Relaxed surfaces of F3Sc24B32Mg8 (P3m1)

Miller indices refer to the conventional cell with roughly a = 6.3 Å, c = 25.3 Å. A slab's termination, or an adsorbate's site, needn't be the most stable one. Unless it was free, the lattice is the bulk crystal's, which may come from another functional.

A (01-13) slab (96 B, 9 F, 24 Mg and 72 Sc atoms, net moment 1.9 μB), relaxed in r2SCAN with the first 70 atoms held:
201
Lattice="6.3266 0 0 -3.1633 30.2235 0 0 0 28.3771" pbc="T T F"
B 1.581 2.372 11.731
B 4.746 2.372 11.731
F 0 24.049 12.048
B 0 16.459 12.396
B 3.163 16.461 12.395
Sc 1.582 14.552 12.544
Sc 4.745 14.552 12.544
B -1.574 20.962 12.736
B 1.574 20.962 12.736
B 0 29.115 12.893
B 3.163 29.122 12.895
Sc 0 18.942 12.963
Sc 3.163 18.949 12.962
Sc -1.594 27.196 13.063
Sc 1.594 27.196 13.063
Mg 0 8.556 13.165
Mg 3.163 8.555 13.166
B -1.582 16.957 13.161
B 1.582 16.957 13.161
B 1.581 3.369 13.263
B 4.746 3.369 13.263
Mg 0 11.764 13.262
Mg 3.163 11.763 13.263
Sc -1.588 23.315 13.389
Sc 1.588 23.315 13.389
Sc 0 1.37 13.468
Sc 3.163 1.379 13.463
B 0 21.397 13.541
B 3.163 21.416 13.536
B -1.586 29.619 13.658
B 1.586 29.619 13.658
Sc 1.582 5.765 13.886
Sc 4.744 5.765 13.886
B 0 3.861 14.031
B 3.163 3.862 14.031
F -1.423 25.389 14.117
F 1.423 25.389 14.117
B -1.582 17.949 14.695
B 1.582 17.949 14.695
Sc 0 16.043 14.842
Sc 3.163 16.042 14.842
B 0 22.442 15.047
B 3.163 22.46 15.047
B 1.577 0.386 15.199
B 4.75 0.386 15.199
Sc -1.584 20.437 15.257
Sc 1.584 20.437 15.257
Sc 0 28.745 15.315
Sc 3.163 28.674 15.344
Mg 1.581 10.046 15.464
Mg 4.745 10.046 15.464
B 0 18.447 15.46
B 3.163 18.447 15.46
B 0 4.858 15.56
B 3.163 4.858 15.561
Mg 1.581 13.253 15.562
Mg 4.745 13.253 15.562
Sc 0 24.81 15.697
Sc 3.163 24.824 15.68
Sc 1.582 2.86 15.768
Sc 4.744 2.86 15.768
B -1.587 22.892 15.847
B 1.587 22.892 15.847
B 0 0.88 15.963
B 3.163 0.89 15.963
Sc 0 7.256 16.184
Sc 3.163 7.254 16.184
B 1.582 5.352 16.329
B 4.744 5.352 16.329
F 3.163 27.028 16.646
F 3.163 21.229 7.626
Sc 1.582 11.8 7.662
Sc 4.745 11.8 7.662
B 0 13.444 8.041
B 3.163 13.443 8.042
Sc -1.546 24.327 8.225
Sc 1.546 24.327 8.225
Sc 0 15.973 8.324
Sc 3.163 15.966 8.331
B -1.583 17.825 8.423
B 1.583 17.825 8.423
Mg 0 8.879 8.479
Mg 3.163 8.879 8.479
Mg 0 5.53 8.645
Mg 3.163 5.529 8.642
B 1.581 13.974 8.647
B 4.745 13.974 8.647
B 0 25.955 8.59
B 3.163 25.956 8.57
Sc -1.651 20.259 8.718
Sc 1.651 20.259 8.718
Sc 0 28.558 8.837
Sc 3.163 28.567 8.829
B 1.582 0.199 8.922
B 4.744 0.199 8.922
B 0 18.394 8.929
B 3.163 18.351 8.968
Sc 1.582 2.62 9.245
Sc 4.744 2.62 9.245
B -1.586 26.533 9.168
B 1.586 26.533 9.168
B 3.163 0.75 9.462
B 0 0.752 9.459
F -1.597 22.517 9.451
F 1.597 22.517 9.451
B 1.581 14.981 10.128
B 4.745 14.981 10.128
Sc 0 13.056 10.327
Sc 3.163 13.054 10.327
B 0 19.521 10.427
B 3.163 19.504 10.463
B -1.585 27.595 10.63
B 1.585 27.595 10.63
Sc -1.578 17.453 10.725
Sc 1.578 17.453 10.725
Mg 1.582 7.12 10.822
Mg 4.745 7.12 10.822
Mg 1.582 10.264 10.887
Mg 4.745 10.264 10.887
B 0 15.48 10.88
B 3.163 15.478 10.882
Sc 0 25.734 10.879
Sc 3.163 25.718 10.866
B 0 1.867 10.976
B 3.163 1.867 10.977
Sc 0 21.843 11.054
Sc 3.163 21.875 11.062
B -1.579 19.951 11.232
B 1.579 19.951 11.232
Sc -1.583 30.074 11.234
Sc 1.583 30.074 11.234
B 0 28.113 11.383
B 3.163 28.12 11.374
Sc 3.163 4.263 11.549
Sc 0 4.259 11.551
B 0 19.432 16.996
B 3.163 19.43 16.998
Sc -1.582 17.543 17.172
Sc 1.582 17.543 17.172
B -1.591 23.945 17.329
B 1.591 23.945 17.329
B 0 1.854 17.511
B 3.163 1.858 17.511
Sc 0 21.948 17.492
Sc 3.163 21.944 17.495
B -1.582 19.934 17.745
B 1.582 19.934 17.745
Sc -1.562 30.181 17.726
Sc 1.562 30.181 17.726
B 1.582 6.347 17.843
B 4.745 6.347 17.843
Mg 0 11.55 17.838
Mg 3.163 11.55 17.837
Mg 0 14.687 17.902
Mg 3.163 14.688 17.902
Sc -1.569 26.328 17.916
Sc 1.569 26.328 17.916
Sc 0 4.382 17.996
Sc 3.163 4.385 17.996
B 0 24.416 18.114
B 3.163 24.389 18.124
B 1.58 2.363 18.255
B 4.747 2.363 18.255
Sc 1.581 8.769 18.396
Sc 4.745 8.769 18.396
B 0 6.845 18.596
B 3.163 6.845 18.597
F -1.883 28.35 18.678
F 1.883 28.35 18.678
B -1.582 21.039 19.249
B 1.582 21.039 19.249
Sc 0 19.168 19.479
Sc 3.163 19.167 19.477
B 0 25.446 19.602
B 3.163 25.436 19.593
B 1.583 3.464 19.757
B 4.743 3.464 19.757
B 0 21.583 19.795
B 3.163 21.581 19.798
Sc -1.581 23.429 19.904
Sc 1.581 23.429 19.904
Sc 0 1.63 19.992
Sc 3.163 1.598 19.977
B 0 7.852 20.075
B 3.163 7.853 20.075
Mg -1.581 16.273 20.084
Mg 1.581 16.273 20.084
Mg 1.582 12.932 20.244
Mg 4.745 12.932 20.244
B -1.579 25.956 20.227
B 1.579 25.956 20.227
B 0 4.003 20.299
B 3.163 3.994 20.296
Sc 1.581 5.859 20.396
Sc 4.746 5.859 20.396
Sc 0 27.678 20.416
Sc 3.163 27.689 20.366
B 1.582 8.38 20.683
B 4.745 8.38 20.683
Sc 0 10.022 21.065
Sc 3.163 10.023 21.065

A (10-13) slab (96 B, 9 F, 24 Mg and 72 Sc atoms, net moment 2.4 μB), relaxed in r2SCAN with the first 67 atoms held:
201
Lattice="6.3266 0 0 3.1633 30.2235 0 0 0 27.7759" pbc="T T F"
B 1.59 13.021 12.048
B 4.737 13.021 12.048
F 4.903 16.55 12.055
F 7.75 16.55 12.055
Sc 3.163 14.892 12.177
Sc 6.327 14.87 12.172
B 6.327 25.15 12.296
B 3.163 25.15 12.295
Mg 1.582 0.114 12.393
Mg 4.744 0.114 12.393
B 3.163 8.515 12.397
B 6.327 8.513 12.396
Sc 4.745 27.049 12.439
Sc 7.908 27.049 12.439
Sc 1.579 10.506 12.598
Sc 4.747 10.506 12.598
B 4.75 20.674 12.663
B 7.903 20.674 12.663
B 3.163 12.465 12.774
B 6.327 12.477 12.789
Sc 3.163 22.664 12.861
Sc 6.327 22.655 12.855
Sc 3.163 6.11 13.014
Sc 6.327 6.111 13.016
Mg 3.163 2.825 13.062
Mg 6.327 2.824 13.061
B 4.746 24.65 13.06
B 7.908 24.65 13.06
B 1.582 8.018 13.164
B 4.745 8.018 13.164
Sc 4.732 18.249 13.274
Sc 7.921 18.249 13.274
B 3.163 20.182 13.436
B 6.327 20.178 13.427
B 3.163 11.516 14.343
B 6.327 11.524 14.358
Sc 1.576 13.386 14.462
Sc 4.751 13.386 14.462
F 3.163 14.911 14.584
B 4.746 23.659 14.595
B 7.907 23.659 14.595
B 1.582 7.023 14.695
B 4.745 7.023 14.695
Sc 3.163 25.561 14.739
Sc 6.327 25.56 14.737
Mg 3.163 28.847 14.693
Mg 6.327 28.846 14.691
Sc 3.163 9.014 14.9
Sc 6.327 9.009 14.894
B 3.163 19.189 14.962
B 6.327 19.188 14.955
B 1.576 10.97 15.08
B 4.75 10.97 15.08
Sc 4.744 21.164 15.155
Sc 7.909 21.164 15.155
Sc 1.581 4.619 15.314
Sc 4.745 4.619 15.314
Mg 1.582 1.334 15.361
Mg 4.745 1.334 15.361
B 3.163 23.159 15.36
B 6.327 23.159 15.359
B 3.163 6.528 15.462
B 6.327 6.528 15.463
Sc 3.163 16.771 15.554
Sc 6.327 16.826 15.607
B 4.74 18.696 15.728
B 7.913 18.696 15.728
F 4.774 19.569 7.264
F 7.879 19.569 7.264
Sc 3.163 17.932 7.538
Sc 6.327 17.881 7.53
Sc 4.745 29.815 7.531
Sc 7.908 29.815 7.531
Mg 1.582 3.027 7.709
Mg 4.745 3.027 7.709
B 4.746 16.166 7.666
B 7.907 16.166 7.666
B 3.163 28.173 7.926
B 6.327 28.174 7.926
B 3.163 11.663 8.049
Sc 1.583 13.559 7.961
Sc 4.743 13.559 7.961
B 6.327 11.667 8.056
B 3.163 15.582 8.242
B 6.327 15.551 8.228
Sc 3.163 25.617 8.217
Sc 6.327 25.614 8.214
B 4.745 23.737 8.302
B 7.909 23.737 8.302
Mg 3.163 5.828 8.404
Mg 6.327 5.829 8.405
Sc 3.163 9.26 8.417
Sc 6.327 9.259 8.419
B 4.745 27.631 8.527
B 7.908 27.631 8.527
B 1.581 11.124 8.587
B 4.746 11.124 8.587
Sc 4.739 21.28 8.618
Sc 7.914 21.28 8.618
B 3.163 23.198 8.837
B 6.327 23.196 8.837
B 3.163 14.539 9.772
B 6.327 14.54 9.762
Sc 4.731 16.428 9.941
Sc 7.922 16.428 9.941
Mg 3.163 1.51 9.968
Mg 6.327 1.509 9.968
F 6.327 17.933 9.957
B 4.745 26.626 10.018
B 7.908 26.626 10.018
B 1.581 10.014 10.11
B 4.745 10.014 10.11
Sc 3.163 28.542 10.223
Sc 6.327 28.542 10.222
Sc 3.163 12.037 10.351
Sc 6.327 12.042 10.36
B 3.163 22.132 10.358
B 6.327 22.125 10.354
B 1.587 13.978 10.484
B 4.74 13.978 10.484
Sc 4.744 24.148 10.608
Sc 7.909 24.148 10.608
Mg 1.581 4.286 10.701
Mg 4.745 4.286 10.701
Sc 1.583 7.615 10.666
Sc 4.744 7.615 10.666
B 3.163 26.121 10.769
B 6.327 26.123 10.77
B 3.163 9.513 10.862
B 6.327 9.511 10.862
Sc 6.327 19.755 10.949
Sc 3.163 19.789 10.973
B 4.749 21.649 11.118
B 7.905 21.649 11.118
F 1.829 13.546 16.597
F 4.497 13.546 16.597
B 1.571 10.056 16.658
B 4.755 10.056 16.658
Sc 3.163 11.869 16.822
Sc 6.327 11.97 16.771
B 3.163 22.166 16.898
B 6.327 22.166 16.898
B 3.163 5.549 16.984
B 6.327 5.546 16.982
Sc 1.584 7.52 17.139
Sc 4.742 7.52 17.139
Sc 4.745 24.058 17.093
Sc 7.908 24.058 17.093
Mg 4.746 27.382 17.053
Mg 7.907 27.382 17.053
B 4.743 17.67 17.248
B 7.91 17.67 17.248
B 3.163 9.545 17.42
B 6.327 9.561 17.395
Sc 3.163 19.629 17.391
Sc 6.327 19.645 17.399
Sc 3.163 3.128 17.527
Sc 6.327 3.126 17.528
B 4.744 21.661 17.647
B 7.909 21.661 17.647
B 1.582 5.043 17.734
B 4.745 5.043 17.734
Sc 4.787 15.233 17.761
Sc 7.866 15.233 17.761
Mg 3.163 30.157 17.783
Mg 6.327 30.157 17.782
B 3.163 17.135 17.993
B 6.327 17.161 17.998
B 3.163 8.471 18.919
B 6.327 8.45 18.897
B 1.582 4.037 19.224
B 4.745 4.037 19.224
Sc 1.539 10.353 19.164
Sc 4.787 10.353 19.164
B 4.744 20.548 19.168
B 7.909 20.548 19.168
Sc 3.163 22.41 19.339
Sc 6.327 22.414 19.34
B 1.581 7.926 19.441
B 4.745 7.926 19.441
Mg 3.163 25.843 19.353
Mg 6.327 25.844 19.353
Sc 3.163 6.047 19.531
Sc 6.327 6.045 19.527
B 3.163 16.094 19.468
B 6.327 16.098 19.472
B 3.163 20.002 19.702
B 6.327 20.007 19.704
B 3.163 3.493 19.824
B 6.327 3.492 19.824
Sc 4.747 18.12 19.786
Sc 7.906 18.12 19.786
Mg 4.745 28.641 20.045
Mg 7.908 28.641 20.045
B 4.764 15.53 20.063
B 7.889 15.53 20.063
Sc 1.581 1.849 20.215
Sc 4.745 1.849 20.215
Sc 6.327 13.734 20.187
F 6.327 11.513 20.301
Sc 3.163 13.952 20.466

A (10-12) slab (96 B, 9 F, 24 Mg and 72 Sc atoms, net moment 2 μB), relaxed in r2SCAN with the first 98 atoms held:
201
Lattice="6.3266 0 0 0 27.6291 0 0 0 30.4999" pbc="T T F"
B 0 1.327 11.872
B 3.163 1.327 11.871
Sc 1.581 26.955 12.002
Sc 4.746 26.955 12.002
B 0 24.975 12.141
B 3.163 24.973 12.134
B 1.582 13.66 12.226
B 4.745 13.66 12.226
Sc 0 11.754 12.397
Sc 3.163 11.755 12.398
F 0 20.693 12.48
Sc 1.588 19.17 12.613
Sc 4.739 19.17 12.613
Mg 1.581 5.738 12.782
Mg 4.745 5.738 12.782
B 0 17.306 12.807
B 3.163 17.316 12.821
Mg 0 8.522 12.991
Mg 3.163 8.521 12.99
B 1.577 24.616 12.978
B 4.749 24.616 12.978
Sc 0 22.689 13.127
Sc 3.163 22.752 13.17
Sc 1.581 2.503 13.375
Sc 4.745 2.503 13.375
B 0 0.606 13.55
B 3.163 0.607 13.549
B 1.587 16.89 13.625
B 4.74 16.89 13.625
Sc 0 14.931 13.773
Sc 3.163 14.926 13.768
B 1.582 12.934 13.902
B 4.745 12.934 13.902
B 1.581 0.241 14.386
B 4.746 0.241 14.386
Sc 0 25.869 14.516
Sc 3.163 25.878 14.521
B 0 12.574 14.741
B 3.163 12.574 14.741
F 1.423 19.715 14.743
F 4.903 19.715 14.743
B 1.577 23.883 14.656
B 4.75 23.883 14.656
Sc 1.582 10.667 14.912
Sc 4.745 10.667 14.912
Sc 0 18.079 15.138
Sc 3.163 18.101 15.139
Mg 0 4.65 15.296
Mg 3.163 4.651 15.298
B 1.59 16.235 15.323
B 4.737 16.235 15.323
Mg 1.581 7.435 15.505
Mg 4.745 7.435 15.505
B 0 23.522 15.492
B 3.163 23.527 15.5
Sc 1.594 21.594 15.662
Sc 4.732 21.594 15.662
Sc 0 1.417 15.889
Sc 3.163 1.418 15.89
B 0 15.821 16.144
B 3.163 15.807 16.131
B 1.581 27.149 16.065
B 4.746 27.149 16.065
Sc 1.579 13.846 16.284
Sc 4.747 13.846 16.284
B 0 11.848 16.417
B 3.163 11.85 16.418
B 0 26.783 16.901
B 3.163 26.783 16.902
Sc 1.582 24.782 17.032
Sc 4.744 24.782 17.032
B 0 22.8 17.164
B 3.163 22.802 17.171
B 1.582 11.487 17.256
B 4.745 11.487 17.256
Sc 0 9.582 17.427
Sc 3.163 9.581 17.426
F 3.163 18.52 17.509
Sc 1.576 16.997 17.643
Sc 4.751 16.997 17.643
Mg 1.582 3.565 17.812
Mg 4.744 3.565 17.812
B 3.163 15.133 17.836
B 0 15.143 17.851
Mg 0 6.348 18.02
Mg 3.163 6.349 18.02
B 1.586 22.443 18.008
B 4.74 22.443 18.008
Sc 3.163 20.516 18.156
Sc 0 20.579 18.2
Sc 1.582 0.33 18.404
Sc 4.744 0.33 18.404
B 0 26.063 18.578
B 3.163 26.062 18.579
B 1.576 14.717 18.654
B 4.75 14.717 18.654
Sc 0 12.753 18.797
Sc 3.163 12.758 18.802
F 3.163 22.804 7.28
Sc 1.615 21.23 7.531
Sc 4.711 21.23 7.531
B 0 19.605 8.015
B 3.163 19.583 8.013
Sc 1.559 4.373 8.094
Sc 4.768 4.373 8.094
Sc 3.163 24.795 8.127
Sc 0 25.18 8.138
B 0 2.828 8.745
B 3.163 2.839 8.728
Sc 0 17.119 8.699
Sc 3.163 17.123 8.715
B 1.577 19.118 8.663
B 4.75 19.118 8.663
B 1.581 15.279 9.111
B 4.746 15.279 9.111
B 1.585 2.416 9.422
B 4.742 2.416 9.422
Sc 3.163 0.429 9.477
Sc 0 0.455 9.524
F 1.684 21.902 9.593
F 4.643 21.902 9.593
B 0 14.839 9.724
B 3.163 14.842 9.728
B 1.6 26.051 9.66
B 4.726 26.051 9.66
Sc 1.581 12.977 9.872
Sc 4.745 12.977 9.872
Mg 0 6.778 10.083
Mg 3.163 6.776 10.105
Sc 0 20.328 10.208
Sc 3.163 20.331 10.211
B 1.576 18.419 10.319
B 4.751 18.419 10.319
Mg 1.581 9.643 10.45
Mg 4.745 9.643 10.45
B 0 25.711 10.473
B 3.163 25.707 10.464
Sc 1.569 23.77 10.575
Sc 4.757 23.77 10.575
Sc 0 3.627 10.929
Sc 3.163 3.628 10.921
B 1.586 1.673 11.046
B 4.741 1.673 11.046
B 0 17.991 11.115
B 3.163 18.012 11.128
Sc 1.585 16.06 11.31
Sc 4.742 16.06 11.31
B 0 14.017 11.408
B 3.163 14.016 11.406
B 1.582 10.771 18.924
B 4.745 10.771 18.924
B 1.582 25.733 19.402
B 4.744 25.733 19.402
Sc 0 23.673 19.494
Sc 3.163 23.669 19.495
B 1.587 21.688 19.696
B 4.74 21.688 19.696
B 0 10.4 19.752
B 3.163 10.4 19.751
Sc 1.582 8.478 19.87
Sc 4.744 8.478 19.87
Mg 0 2.502 20.321
Mg 3.163 2.501 20.321
B 1.578 13.938 20.347
B 4.748 13.938 20.347
Sc 0 15.832 20.262
Sc 3.163 15.803 20.292
B 0 21.32 20.506
B 3.163 21.324 20.506
Mg 1.582 5.359 20.646
Mg 4.745 5.359 20.646
Sc 1.564 19.264 20.657
Sc 4.762 19.264 20.657
B 0 13.511 20.987
B 3.163 13.513 20.989
B 1.581 24.94 21.043
B 4.745 24.94 21.043
Sc 0 26.831 20.988
Sc 3.163 26.827 20.991
F 1.586 17.156 21.065
F 4.74 17.156 21.065
B 0 9.653 21.383
B 3.163 9.655 21.385
Sc 1.581 11.676 21.373
Sc 4.746 11.676 21.373
B 0 24.521 21.669
B 3.163 24.515 21.673
B 1.581 9.222 22.07
B 4.745 9.222 22.07
Sc 1.585 22.767 22.097
Sc 4.742 22.767 22.097
B 0 20.625 22.238
B 3.163 20.624 22.236
B 1.582 20.452 22.642
B 4.745 20.452 22.642
Mg 1.582 1.611 22.813
Mg 4.744 1.611 22.813
Sc 0 7.69 22.752
Sc 3.163 7.692 22.755
Mg 0 4.375 23.154
Mg 3.163 4.376 23.156

A (01-13) slab (96 B, 9 F, 24 Mg and 72 Sc atoms, net moment 1.3 μB), relaxed in r2SCAN with the first 67 atoms held:
201
Lattice="6.3266 0 0 -3.1633 30.2235 0 0 0 28.1154" pbc="T T F"
B -1.582 20.929 12.048
B 1.582 20.929 12.048
Sc 0 19.021 12.195
Sc 3.163 19.023 12.195
B 0 25.439 12.4
B 3.163 25.422 12.4
B 1.586 3.365 12.552
B 4.74 3.365 12.552
Sc -1.579 23.417 12.61
Sc 1.579 23.417 12.61
Sc 3.163 1.43 12.697
Sc 0 1.501 12.668
Mg 1.582 13.025 12.817
Mg 4.744 13.025 12.817
B 0 21.427 12.813
B 3.163 21.427 12.813
B 0 7.838 12.914
B 3.163 7.838 12.913
Mg -1.582 16.232 12.915
Mg 1.582 16.232 12.915
Sc 0 27.804 13.033
Sc 1.581 5.84 13.122
Sc 4.746 5.84 13.122
Sc 3.163 27.79 13.05
B -1.576 25.872 13.201
B 1.576 25.872 13.201
B 0 3.869 13.316
B 3.163 3.86 13.316
Sc 0 10.234 13.537
Sc 3.163 10.236 13.537
B 1.581 8.331 13.682
B 4.746 8.331 13.682
F 0 30.008 13.999
B 0 22.418 14.347
B 3.163 22.42 14.346
Sc -1.582 20.511 14.495
Sc 1.582 20.511 14.495
B -1.574 26.922 14.687
B 1.574 26.922 14.687
B 0 4.858 14.846
B 3.163 4.851 14.844
Sc 0 24.901 14.914
Sc 3.163 24.908 14.912
Sc 1.569 2.932 15.014
Sc 4.758 2.932 15.014
Mg 0 14.516 15.116
Mg 3.163 14.514 15.117
B -1.582 22.917 15.112
B 1.582 22.917 15.112
B 1.581 9.328 15.214
B 4.746 9.328 15.214
Mg 0 17.723 15.213
Mg 3.163 17.722 15.214
Sc -1.588 29.274 15.34
Sc 1.588 29.274 15.34
Sc 0 7.329 15.419
Sc 3.163 7.339 15.414
B 0 27.357 15.492
B 3.163 27.375 15.487
B 1.577 5.355 15.608
B 4.749 5.355 15.608
Sc 1.582 11.724 15.837
Sc 4.744 11.724 15.837
B 0 9.821 15.982
B 3.163 9.822 15.982
F 1.74 1.125 16.068
F 4.587 1.125 16.068
Sc 0 16.259 7.317
Sc 3.163 16.26 7.315
B -1.582 17.903 7.695
B 1.582 17.903 7.695
Sc 0 28.87 7.712
Sc 3.163 28.748 7.947
Sc -1.581 20.426 7.979
Sc 1.581 20.426 7.979
Mg 1.581 13.342 8.132
Mg 4.745 13.342 8.132
B 0 22.298 8.07
B 3.163 22.283 8.071
B 1.575 0.209 8.244
B 4.752 0.209 8.244
Mg 1.582 9.997 8.292
Mg 4.745 9.997 8.292
B 0 18.431 8.302
B 3.163 18.434 8.3
Sc 0 24.733 8.407
Sc 3.163 24.658 8.364
Sc 1.582 2.799 8.489
Sc 4.744 2.799 8.489
B 0 4.668 8.572
B 3.163 4.663 8.57
B -1.577 22.831 8.604
B 1.577 22.831 8.604
B 0 0.774 8.838
B 3.163 0.779 8.818
Sc 0 7.087 8.887
Sc 3.163 7.085 8.889
B 1.583 5.216 9.109
B 4.744 5.216 9.109
F 3.163 27.598 9.703
B 0 19.442 9.779
B 3.163 19.439 9.781
Sc -1.582 17.516 9.981
Sc 1.582 17.516 9.981
B -1.582 23.935 10.106
B 1.582 23.935 10.106
B 0 1.845 10.282
B 3.163 1.844 10.276
Sc 0 21.905 10.376
Sc 3.163 21.908 10.375
Mg 0 11.585 10.475
Mg 3.163 11.586 10.475
Mg 0 14.728 10.541
Mg 3.163 14.728 10.54
B -1.582 19.941 10.532
B 1.582 19.941 10.532
B 1.582 6.335 10.622
B 4.744 6.335 10.622
Sc -1.586 30.171 10.557
Sc 1.586 30.171 10.557
Sc -1.608 26.311 10.674
Sc 1.608 26.311 10.674
Sc 0 4.329 10.878
Sc 3.163 4.317 10.887
B 0 24.434 10.859
B 3.163 24.426 10.855
B 1.586 2.36 11.029
B 4.74 2.36 11.029
Sc 1.582 8.728 11.2
Sc 4.744 8.728 11.2
B 0 6.844 11.369
B 3.163 6.843 11.371
F -1.522 28.316 11.514
F 1.522 28.316 11.514
B -1.582 23.912 16.653
B 1.582 23.912 16.653
Sc 0 22.023 16.83
Sc 3.163 22.023 16.828
B 0 28.434 16.998
B 3.163 28.451 16.999
Sc -1.585 26.436 17.145
Sc 1.585 26.436 17.145
B 1.577 6.302 17.16
B 4.749 6.302 17.16
Sc 0 4.391 17.301
Sc 3.163 4.444 17.261
B 0 24.417 17.403
B 3.163 24.417 17.405
Sc 0 0.606 17.548
B 0 10.792 17.503
B 3.163 10.792 17.504
Mg -1.582 16.006 17.494
Mg 1.582 16.006 17.494
Sc 3.163 0.589 17.596
Mg -1.582 19.154 17.561
Mg 1.582 19.154 17.561
Sc 1.581 8.819 17.665
Sc 4.745 8.819 17.665
B -1.583 28.901 17.795
B 1.583 28.901 17.795
B 0 6.776 17.921
B 3.163 6.783 17.923
Sc 0 13.216 18.062
Sc 3.163 13.216 18.062
B 1.582 11.288 18.256
B 4.745 11.288 18.256
F 0 2.862 18.708
B 0 25.541 18.91
B 3.163 25.539 18.91
Sc -1.582 23.663 19.134
Sc 1.582 23.663 19.134
B -1.592 29.991 19.247
B 1.592 29.991 19.247
B 0 7.862 19.448
B 3.163 7.866 19.446
B -1.58 26.086 19.457
B 1.58 26.086 19.457
Sc 1.587 5.977 19.627
Sc 4.739 5.977 19.627
Sc 0 27.948 19.563
Sc 3.163 27.94 19.569
B 1.581 12.29 19.739
B 4.745 12.29 19.739
Mg 0 20.751 19.735
Mg 3.163 20.752 19.734
B 0 0.259 19.864
B 3.163 0.356 19.878
Mg 0 17.385 19.901
Mg 3.163 17.385 19.901
B 1.581 8.408 19.973
B 4.745 8.408 19.973
Sc 1.57 2.055 20.083
Sc 4.757 2.055 20.083
Sc 0 10.29 20.056
Sc 3.163 10.289 20.055
B 0 12.817 20.347
B 3.163 12.817 20.347
F 1.571 4.115 20.605
F 4.756 4.115 20.605
Sc 1.582 14.461 20.728
Sc 4.745 14.461 20.728

A (01-11) slab (64 B, 6 F, 16 Mg and 48 Sc atoms, net moment 0.2 μB), relaxed in r2SCAN with the first 53 atoms held:
134
Lattice="6.3266 0 0 -3.1633 25.9482 0 0 0 25.493" pbc="T T F"
Sc 0 18.299 10.742
Sc 3.163 18.301 10.742
B 1.577 4.69 10.882
B 4.75 4.69 10.882
F 0 0.829 10.966
B 0 8.354 11.022
B 3.163 8.355 11.023
B -1.582 20.135 11.28
B 1.582 20.135 11.28
B 0 23.788 11.425
B 3.163 23.768 11.423
Sc 1.582 10.185 11.561
Sc 4.744 10.185 11.561
B 0 4.882 11.772
B 3.163 4.89 11.776
Mg 3.163 13.049 11.876
Mg 0 13.051 11.877
Sc -1.576 25.615 11.961
Sc 1.576 25.615 11.961
B 0 20.33 12.172
B 3.163 20.33 12.172
Sc 1.582 6.802 12.292
Sc 4.744 6.802 12.292
Sc -1.579 22.262 12.688
Sc 1.579 22.262 12.688
B 0 8.744 12.805
B 3.163 8.744 12.806
Sc 1.594 3.412 13.031
Sc 4.732 3.412 13.031
Mg 0 16.016 13.104
Mg 3.163 16.014 13.104
B 0 24.228 13.208
B 3.163 24.212 13.202
F 1.423 1.349 13.376
F 4.903 1.349 13.376
Sc -1.582 18.878 13.42
Sc 1.582 18.878 13.42
B 0 5.267 13.552
B 3.163 5.272 13.556
B 1.582 8.933 13.699
B 4.744 8.933 13.699
B 0 20.713 13.958
B 3.163 20.716 13.957
B -1.576 24.349 14.11
B 1.576 24.349 14.11
Sc 0 10.765 14.238
Sc 3.163 10.764 14.238
B 1.586 5.467 14.446
B 4.74 5.467 14.446
Sc 0 0.248 14.649
Sc 3.163 0.267 14.638
Mg -1.581 13.629 14.553
Mg 1.581 13.629 14.553
Sc 1.532 2.601 7.429
Sc 4.794 2.601 7.429
B 0 7.767 7.827
B 3.163 7.769 7.828
Mg 0 15.204 7.788
Mg 3.163 15.202 7.79
Sc -1.581 18.131 7.775
Sc 1.581 18.131 7.775
B 3.163 23.213 8.215
B 0 23.251 8.217
F 1.569 0.672 8.273
F 4.757 0.672 8.273
B 1.581 7.849 8.289
B 4.745 7.849 8.289
B 0 3.888 8.448
B 3.163 3.875 8.416
B -1.586 23.331 8.675
B 1.586 23.331 8.675
B 0 19.465 8.767
B 3.163 19.462 8.766
Sc 0 9.767 8.945
Sc 3.163 9.769 8.947
Mg 1.581 12.628 9.144
Mg 4.746 12.628 9.144
B 1.585 4.186 9.172
B 4.742 4.186 9.172
Sc 3.163 25.247 9.268
Sc 0 25.291 9.267
B -1.581 19.724 9.53
B 1.581 19.724 9.53
Sc 0 6.155 9.565
Sc 3.163 6.153 9.563
Sc 3.163 21.649 9.971
Sc 0 21.662 9.969
B 1.582 8.192 10.137
B 4.745 8.192 10.137
Mg -1.582 15.464 10.442
Mg 1.582 15.464 10.442
Sc 0 2.834 10.479
Sc 3.163 2.809 10.458
B -1.586 23.719 10.514
B 1.586 23.719 10.514
B -1.581 20.897 14.831
B 1.581 20.897 14.831
Sc 0 7.414 14.906
Sc 3.163 7.41 14.909
Sc 0 22.883 15.301
Sc 3.163 22.881 15.3
B 1.582 9.305 15.477
B 4.745 9.305 15.477
Sc 0 4.089 15.788
Mg -1.58 16.637 15.839
Mg 1.58 16.637 15.839
Sc 3.163 4.025 15.921
B -1.582 24.798 15.87
B 1.582 24.798 15.87
B 1.582 5.912 16.211
B 4.745 5.912 16.211
Sc 0 19.575 16.195
Sc 3.163 19.571 16.191
B 0 9.515 16.319
B 3.163 9.513 16.317
B -1.583 21.403 16.61
B 1.583 21.403 16.61
B 0 25.015 16.716
B 3.163 25.013 16.719
B 0 6.229 16.93
B 3.163 6.239 16.934
Sc 1.583 11.222 16.979
Sc 4.744 11.222 16.979
Mg 0 14.111 17.2
Mg 3.163 14.115 17.198
Sc 1.615 0.837 17.286
Sc 4.711 0.837 17.286
B 0 21.743 17.331
B 3.163 21.734 17.328
F 3.163 2.339 17.559
Sc 1.583 7.873 17.589
Sc 4.743 7.873 17.589
Sc -1.586 23.384 17.979
Sc 1.586 23.384 17.979
